Relaxed crystal structures

Ni2C (R-3m), relaxed in r2SCAN:
{"group": "R-3m", "cell": {"a": 2.481, "c": 31.546}, "sites": [["Ni", "6c", 0, 0, 0.0943], ["Ni", "6c", 0, 0, 0.3647], ["C", "6c", 0, 0, 0.1646]]}

Ni2C (Pnnm), relaxed in r2SCAN:
{"group": "Pnnm", "cell": {"a": 4.696, "b": 4.11, "c": 2.902}, "sites": [["Ni", "4g", 0.3276, 0.2748, 0], ["C", "2a", 0, 0, 0]]}

Ni2C (P-3m1), relaxed in r2SCAN:
{"group": "P-3m1", "cell": {"a": 2.464, "c": 68.026}, "sites": [["Ni", "2d", "1/3", "2/3", 0.0147], ["Ni", "2c", 0, 0, 0.0442], ["Ni", "2d", "2/3", "1/3", 0.0737], ["Ni", "2d", "1/3", "2/3", 0.1032], ["Ni", "2c", 0, 0, 0.1327], ["Ni", "2d", "2/3", "1/3", 0.1622], ["Ni", "2d", "1/3", "2/3", 0.1916], ["Ni", "2c", 0, 0, 0.2211], ["Ni", "2d", "2/3", "1/3", 0.2506], ["Ni", "2d", "1/3", "2/3", 0.2802], ["Ni", "2c", 0, 0, 0.3096], ["Ni", "2d", "2/3", "1/3", 0.3389], ["C", "2d", "2/3", "1/3", 0.3712], ["C", "2d", "1/3", "2/3", 0.3711], ["C", "2c", 0, 0, 0.4224], ["C", "2d", "2/3", "1/3", 0.4224], ["C", "2c", 0, 0, 0.4741], ["C", "2d", "1/3", "2/3", 0.4741]]}

Ni2C (P-3m1), relaxed in r2SCAN:
{"group": "P-3m1", "cell": {"a": 2.462, "c": 91.116}, "sites": [["Ni", "2d", "1/3", "2/3", 0.011], ["Ni", "2c", 0, 0, 0.033], ["Ni", "2d", "2/3", "1/3", 0.0551], ["Ni", "2d", "1/3", "2/3", 0.0771], ["Ni", "2c", 0, 0, 0.0991], ["Ni", "2d", "2/3", "1/3", 0.1211], ["Ni", "2d", "1/3", "2/3", 0.1431], ["Ni", "2c", 0, 0, 0.1652], ["Ni", "2d", "2/3", "1/3", 0.1872], ["Ni", "2d", "1/3", "2/3", 0.2092], ["Ni", "2c", 0, 0, 0.2312], ["Ni", "2d", "2/3", "1/3", 0.2532], ["Ni", "2d", "1/3", "2/3", 0.2753], ["Ni", "2c", 0, 0, 0.2974], ["Ni", "2d", "2/3", "1/3", 0.3194], ["Ni", "2d", "1/3", "2/3", 0.3412], ["C", "2d", "1/3", "2/3", 0.3653], ["C", "2c", 0, 0, 0.3652], ["C", "2c", 0, 0, 0.4031], ["C", "2d", "2/3", "1/3", 0.4031], ["C", "2c", 0, 0, 0.4418], ["C", "2d", "1/3", "2/3", 0.4418], ["C", "2c", 0, 0, 0.4806], ["C", "2d", "2/3", "1/3", 0.4806]]}

Ni2C (R-3m), relaxed in r2SCAN:
{"group": "R-3m", "cell": {"a": 2.481, "c": 91.497}, "sites": [["Ni", "6c", 0, 0, 0.6776], ["Ni", "6c", 0, 0, 0.0327], ["Ni", "6c", 0, 0, 0.3879], ["Ni", "6c", 0, 0, 0.743], ["Ni", "6c", 0, 0, 0.0982], ["Ni", "6c", 0, 0, 0.4535], ["C", "6c", 0, 0, 0.4748], ["C", "6c", 0, 0, 0.8131], ["C", "6c", 0, 0, 0.8307]]}

Ni2C (Pbcn), relaxed in r2SCAN:
{"group": "Pbcn", "cell": {"a": 4.121, "b": 5.491, "c": 4.901}, "sites": [["Ni", "8d", 0.2593, 0.1186, 0.0812], ["C", "4c", 0, 0.3583, 0.25]]}

Ni2C (Cmmm), relaxed in r2SCAN:
{"group": "Cmmm", "cell": {"a": 4.199, "b": 8.859, "c": 3.01}, "sites": [["Ni", "4i", 0, 0.1422, 0], ["Ni", "4j", 0, 0.3602, 0.5], ["C", "4g", 0.3304, 0, 0]]}

Ni2C (R-3m), relaxed in r2SCAN:
{"group": "R-3m", "cell": {"a": 2.455, "c": 142.896}, "sites": [["Ni", "6c", 0, 0, 0.0211], ["Ni", "6c", 0, 0, 0.0633], ["Ni", "6c", 0, 0, 0.1054], ["Ni", "6c", 0, 0, 0.2419], ["Ni", "6c", 0, 0, 0.2841], ["Ni", "6c", 0, 0, 0.3263], ["Ni", "6c", 0, 0, 0.3685], ["Ni", "6c", 0, 0, 0.4107], ["C", "6c", 0, 0, 0.1295], ["C", "6c", 0, 0, 0.179], ["C", "6c", 0, 0, 0.4629], ["C", "6c", 0, 0, 0.4877]]}
